Relaxed structures: Fd-3m C(111) on R-3m Sb2Te3(0001)

3 cells of C(111) on 1 of Sb2Te3(0001), with [11-2] along [1-210]; the film is strained by −1.8% and −1.8% in the plane and +0.3% along its normal. The learned potential PET-MAD placed the film on the substrate, for up to three pairs of terminations. DFT then relaxed up to 6 Å on each side of the interface, with the rest of the substrate held and the rest of the film rigid, and the same atoms of each slab alone.

The strained slab of Fd-3m C(111) alone (C42H3), relaxed in r2SCAN+rVV10:
45
Lattice="4.2821 0 0 -2.141 3.7084 0 0 0 28" pbc="T T F"
C 1.827 3.251 6.942
C 2.555 2.075 7.07
C 0.447 3.294 7.074
C 1.9 0.84 7.548
C -0.298 2.108 7.543
C 0.355 0.7 7.606
C 0.007 0.098 9.155
C 2.101 1.182 9.169
C -0.101 2.454 9.169
C 1.382 2.481 9.576
C 3.514 1.238 9.71
C -0.76 3.706 9.711
C 1.379 0.002 11.226
C 3.52 1.238 11.226
C 1.379 2.474 11.226
C 2.806 0.002 11.742
C 0.665 1.238 11.742
C 2.806 2.474 11.742
C 2.806 0.002 13.287
C 0.665 1.238 13.287
C 2.806 2.474 13.287
C 4.234 0.002 13.802
C 2.093 1.238 13.802
C -0.048 2.474 13.802
C 4.234 0.002 15.347
C 2.092 1.238 15.347
C -0.049 2.474 15.347
C 1.379 0.002 15.863
C 3.52 1.238 15.863
C 1.379 2.474 15.863
C 1.379 0.001 17.401
C 3.52 1.238 17.401
C 1.379 2.474 17.401
C 2.807 0.001 17.916
C 0.666 1.238 17.916
C 2.807 2.474 17.916
C 2.807 0.001 19.46
C 0.666 1.237 19.46
C 2.807 2.474 19.46
C 4.234 0.001 19.947
C 2.094 1.237 19.947
C -0.048 2.474 19.947
H 4.236 0.002 21.047
H 2.095 1.238 21.047
H -0.046 2.474 21.047
